Relaxed structures from a DFT study of the aqueous equilibrium [In(H2O)6]³⁺ + C2H3N ⇌ [In(C2H3N)(H2O)5]³⁺ + H2O; ligand, in any protonation state: acetonitrile

They can include metastable forms and fragments. Learned potentials proposed many of the starting structures.

A dissolved species (2 C, 13 H, 1 In, 1 N and 5 O atoms, charge +3, singlet), relaxed in B3LYP-D4 in a continuum of water:
22
pbc="F F F"
In -0.152 0.478 -0.512
C 1.091 -2.894 2.649
C 0.715 -1.876 1.699
N 0.414 -1.061 0.938
H 0.569 -2.708 3.6
H 2.18 -2.856 2.806
H 0.804 -3.88 2.251
O -2.244 0.409 0.159
O 1.926 0.6 -1.223
O 0.32 2.069 0.938
O -0.691 1.987 -2.033
O -0.526 -1.036 -2.055
H 0.039 1.907 1.857
H 2.394 1.421 -0.985
H -1.446 2.558 -1.803
H -2.557 1.221 0.599
H -1.039 -0.713 -2.817
H 0.034 2.585 -2.29
H 2.051 0.482 -2.182
H -0.018 2.952 0.7
H -2.897 0.209 -0.536
H -0.965 -1.854 -1.758

A dissolved species (2 C, 15 H, 1 In, 1 N and 6 O atoms, charge +3, singlet), relaxed in B3LYP-D4 in a continuum of water:
25
pbc="F F F"
In -0.482 -0.383 0.11
C 3.095 2.692 -0.687
C 2.014 1.769 -0.443
N 1.15 1.028 -0.248
H 2.874 3.648 -0.187
H 3.194 2.851 -1.772
H 4.028 2.267 -0.285
O 1.019 -2.106 0.143
O -1.346 1.36 1.336
O 0.221 -0.657 2.271
O -0.102 -0.944 -2.086
O -2.031 -1.853 0.643
O -2.144 0.516 -1.154
H 0.777 -2.877 -0.399
H 1.258 -2.455 1.019
H -2.095 1.112 1.905
H -1.647 2.132 0.826
H 0.109 0.134 2.826
H -0.224 -1.378 2.75
H -0.671 -1.656 -2.427
H 0.809 -1.218 -2.292
H -2.745 -1.947 -0.013
H -1.698 -2.752 0.818
H -2.38 0.044 -1.971
H -2.98 0.674 -0.683

A dissolved species (2 C, 13 H, 1 In, 1 N and 5 O atoms, charge +3, singlet), relaxed in B3LYP-D4 in a continuum of water:
22
pbc="F F F"
In 0.109 0.358 0.615
C -0.229 -2.085 -3.483
C -0.129 -1.366 -2.237
N -0.049 -0.788 -1.241
H 0.496 -2.913 -3.48
H -1.251 -2.482 -3.589
H -0.007 -1.397 -4.314
O 0.332 1.518 2.479
O 1.209 -1.265 1.605
O 2.046 1.163 -0.042
O -1.784 -0.471 1.369
O -0.919 2.057 -0.33
H -0.502 1.764 2.917
H -1.261 2.724 0.293
H -2.527 0.157 1.415
H 1.253 -1.196 2.575
H 2.06 2.119 -0.232
H -1.658 1.833 -0.924
H 0.904 -2.169 1.407
H 0.848 2.34 2.391
H 2.791 0.993 0.561
H -1.73 -0.895 2.244

A dissolved species (2 C, 15 H, 1 In, 1 N and 6 O atoms, charge +3, singlet), relaxed in B3LYP-D4 in a continuum of water:
25
pbc="F F F"
In -0.472 -0.391 0.101
C 3.066 2.73 -0.677
C 2 1.785 -0.449
N 1.147 1.029 -0.266
H 3.926 2.461 -0.044
H 2.714 3.741 -0.418
H 3.357 2.695 -1.738
O 0.947 -2.168 0.202
O -1.431 1.302 1.3
O 0.278 -0.619 2.267
O -0.056 -1.003 -2.083
O -2.051 -1.816 0.669
O -2.075 0.534 -1.223
H 0.71 -2.934 -0.347
H 1.089 -2.506 1.103
H -2.071 1.861 0.828
H -1.874 1.023 2.12
H 0.52 0.214 2.708
H -0.372 -1.044 2.854
H -0.583 -1.762 -2.388
H 0.869 -1.234 -2.276
H -2.825 -1.823 0.077
H -1.753 -2.74 0.742
H -2.068 0.239 -2.149
H -2.991 0.427 -0.911

A dissolved species (2 C, 13 H, 1 In, 1 N and 5 O atoms, charge +3, singlet), relaxed in B3LYP-D4 in a continuum of water:
22
pbc="F F F"
In 0.092 0.364 0.611
C -0.204 -2.095 -3.481
C -0.122 -1.37 -2.236
N -0.055 -0.789 -1.241
H 0.59 -2.857 -3.506
H -1.19 -2.579 -3.552
H -0.072 -1.39 -4.316
O 0.317 1.521 2.479
O 1.195 -1.255 1.605
O 2.033 1.163 -0.047
O -1.799 -0.467 1.365
O -0.932 2.073 -0.313
H -0.514 1.842 2.873
H -1.338 2.696 0.316
H -2.535 0.168 1.432
H 1.246 -1.179 2.575
H 2.066 2.126 -0.185
H -1.621 1.858 -0.967
H 0.891 -2.161 1.416
H 0.903 2.296 2.408
H 2.785 0.944 0.532
H -1.737 -0.907 2.232

A dissolved species with 12 outer waters (2 C, 37 H, 1 In, 1 N and 17 O atoms, charge +3, singlet), relaxed in B3LYP-D4 in a continuum of water:
58
pbc="F F F"
In 0.017 -0.293 -0.416
C 0.115 -2.397 -4.775
C 0.097 -1.779 -3.469
N 0.082 -1.285 -2.425
H -0.207 -3.446 -4.684
H -0.573 -1.854 -5.441
H 1.136 -2.356 -5.182
O -0.102 0.833 1.482
O 1.436 -1.798 0.364
O 1.836 0.793 -0.953
O -1.507 -1.73 0.202
O -1.385 1.104 -1.342
H -1.037 0.883 1.825
H -1.67 1.86 -0.75
H -2.422 -1.381 0.405
H 2.268 -1.352 0.682
H 1.773 1.777 -1.113
H -2.243 0.659 -1.644
H 1.036 -2.299 1.121
H 0.166 1.788 1.34
H 2.54 0.634 -0.268
H -1.195 -2.251 0.989
O -0.377 -5.734 2.057
H 0.269 -6.203 2.609
H -1.239 -6.066 2.356
O -2.69 1.252 2.118
H -2.95 1.553 3.002
H -2.686 2.053 1.539
O 2.019 0.466 3.318
H 1.19 0.502 2.795
H 1.93 -0.322 3.877
O 3.401 -0.126 1.021
H 3.076 0.13 1.917
H 4.373 -0.284 1.085
O -0.266 2.758 -3.322
H -0.732 2.131 -2.726
H -0.936 3.412 -3.574
O -3.625 -0.078 -1.981
H -4.295 0.526 -2.337
H -3.92 -0.291 -1.064
O 0.434 3.406 1.019
H 0.857 3.978 1.676
H 0.927 3.526 0.17
O -2.139 3.122 0.244
H -1.264 3.458 0.557
H -2.609 3.876 -0.144
O 1.55 3.39 -1.447
H 2.318 3.879 -1.781
H 0.904 3.315 -2.199
O -0.178 -3.031 2.139
H -0.241 -2.724 3.057
H -0.248 -4.02 2.168
O -3.898 -0.683 0.677
H -4.571 -1.205 1.139
H -3.617 0.039 1.295
O 6.101 -0.574 1.203
H 6.347 -1.493 1.014
H 6.623 -0.049 0.575

A dissolved species with 12 outer waters (2 C, 39 H, 1 In, 1 N and 18 O atoms, charge +3, singlet), relaxed in B3LYP-D4 in a continuum of water:
61
pbc="F F F"
In 0.475 0.871 -0.768
C 3.742 3.697 -2.944
C 2.755 2.875 -2.282
N 1.967 2.217 -1.755
H 3.242 4.336 -3.687
H 4.475 3.047 -3.446
H 4.252 4.325 -2.197
O 2.156 -0.676 -0.494
O -0.478 2.914 -0.277
O 1.434 1.588 1.16
O 0.625 -0.156 -2.774
O -0.793 -0.393 0.455
O -1.543 1.099 -1.918
H 1.805 -1.603 -0.581
H 2.611 -0.649 0.384
H -0.058 3.351 0.481
H -1.443 2.863 -0.073
H 0.831 1.616 1.95
H 2.194 1.035 1.463
H 0.125 -1.017 -2.771
H 1.56 -0.377 -3.016
H -1.528 -0.886 -0.038
H -0.334 -1.107 0.996
H -1.869 0.241 -2.236
H -2.259 1.459 -1.35
O -0.044 1.473 3.423
H -0.014 2.217 4.043
H -0.991 1.359 3.165
O -0.733 -2.471 -2.491
H -0.118 -2.866 -1.824
H -0.775 -3.102 -3.226
O -2.522 -3.204 1.756
H -3.185 -2.853 2.369
H -2.683 -2.735 0.906
O -2.675 -1.791 -0.663
H -3.416 -1.193 -0.931
H -2.202 -2.092 -1.471
O -4.681 0.019 -1.05
H -4.272 0.846 -0.72
H -4.958 0.223 -1.957
O 1.275 -0.912 3.832
H 0.778 -0.058 3.827
H 1.411 -1.143 4.764
O 0.092 -2.416 1.877
H -0.822 -2.737 2.068
H 0.471 -2.017 2.696
O 3.301 -0.589 -3.057
H 3.592 -1.461 -3.363
H 3.243 -0.667 -2.082
O 3.187 -0.325 1.981
H 4.1 -0.231 2.29
H 2.64 -0.614 2.752
O -2.435 0.927 2.237
H -1.89 0.365 1.635
H -3.055 0.323 2.673
O 1.063 -3.138 -0.541
H 1.638 -3.918 -0.568
H 0.748 -3.053 0.393
O -3.162 2.267 0
H -3.078 1.872 0.904
H -3.769 3.02 0.07
